Relaxed point defects in HfZr4N6 (Cmcm)

Each is one defect in a periodic cell, named by the atoms that it adds and removes. Nearby atoms may have rearranged, and its site needn't be the most stable one. Unless it was free, the lattice is the bulk crystal's, which may come from another functional.

H in place of one N atom (HHf10N59Zr40), relaxed in r2SCAN:
110
Lattice="-7.8351 -5.3143 0 0 -10.6286 0 0 -21.2571 16.1089" pbc="T T T"
N -6.26 -10.632 0.008
N -3.133 -10.622 0
N -4.698 -5.307 0
N -1.57 -5.317 0.008
Zr -6.273 -14.526 0.739
Zr -1.557 -9.212 0.739
Zr -7.833 -9.188 0.787
Zr -4.717 -9.187 0.764
Zr -3.113 -3.873 0.764
N -7.833 -13.035 1.333
N -4.686 -13.038 1.349
N -3.145 -7.723 1.349
N -1.568 -13.092 1.448
N -6.263 -7.777 1.447
Zr -7.833 -16.935 1.987
Zr -6.265 -11.748 2.246
Zr -1.565 -6.434 2.247
Zr -3.113 -11.736 2.25
Zr -4.717 -6.421 2.25
N -6.243 -15.464 2.708
N -3.127 -15.513 2.713
N -7.832 -10.185 2.717
N -4.704 -10.198 2.713
N -1.587 -10.149 2.708
Hf -6.184 -19.779 4.029
H -7.833 -18.199 4.03
N -4.701 -18.194 4.028
Hf -7.834 -14.461 4.028
Hf -1.646 -14.465 4.029
Hf -4.731 -14.417 4.028
N -6.281 -12.876 4.028
N -3.13 -12.88 4.028
Hf -3.1 -9.103 4.028
N -1.55 -7.562 4.028
N -7.833 -20.814 5.34
N -4.704 -20.827 5.343
N -6.243 -15.463 5.348
N -3.127 -15.513 5.343
N -1.588 -10.149 5.347
Zr -6.266 -22.378 5.808
Zr -4.718 -17.05 5.805
Zr -1.565 -17.064 5.808
Zr -3.113 -11.736 5.805
Zr -7.833 -16.935 6.069
N -6.263 -18.406 6.609
N -1.568 -13.093 6.608
N -7.833 -23.664 6.724
N -3.145 -18.352 6.708
N -4.686 -13.038 6.708
Zr -7.833 -19.817 7.269
Zr -4.717 -19.816 7.292
Zr -1.557 -19.841 7.317
Zr -6.273 -14.527 7.317
Zr -3.114 -14.502 7.292
N -6.26 -21.26 8.048
N -1.571 -15.946 8.048
N -7.832 -26.515 8.112
N -3.133 -21.25 8.056
N -4.698 -15.936 8.056
Zr -7.833 -22.678 8.828
Zr -4.695 -22.68 8.818
Zr -1.54 -22.683 8.767
Zr -6.29 -17.368 8.768
Zr -3.135 -17.366 8.818
N -3.142 -24.161 9.407
N -6.251 -24.11 9.447
N -7.833 -18.841 9.423
N -4.689 -18.847 9.406
N -1.58 -18.796 9.448
Zr -7.833 -25.508 10.222
Zr -4.711 -25.461 10.295
Zr -6.26 -20.13 10.299
Zr -3.119 -20.147 10.295
Zr -1.571 -14.816 10.299
N -7.833 -21.691 10.749
N -4.692 -21.695 10.748
N -3.139 -16.381 10.748
N -6.249 -27.039 10.765
N -1.582 -21.725 10.765
N -6.264 -29.65 12.083
Hf -7.833 -28.082 12.083
Hf -4.713 -28.091 12.083
N -7.833 -24.342 12.083
N -4.695 -24.338 12.083
N -1.567 -24.335 12.083
Hf -6.277 -22.831 12.083
Hf -3.118 -22.777 12.083
N -3.136 -19.023 12.083
Hf -1.554 -17.517 12.083
N -7.833 -32.32 13.416
N -6.248 -27.039 13.4
N -3.138 -27.009 13.417
N -4.692 -21.695 13.417
N -1.582 -21.725 13.4
Zr -6.259 -30.759 13.867
Zr -3.119 -30.776 13.871
Zr -7.833 -25.508 13.943
Zr -4.711 -25.461 13.871
Zr -1.571 -25.445 13.867
N -7.832 -29.469 14.741
N -1.58 -29.424 14.717
N -6.251 -24.11 14.718
N -4.689 -29.475 14.758
N -3.142 -24.161 14.758
Zr -7.833 -33.306 15.338
Zr -4.695 -33.309 15.348
Zr -3.135 -27.995 15.348
Zr -6.29 -27.997 15.397
Zr -1.541 -22.683 15.397
N -7.832 -26.516 16.053
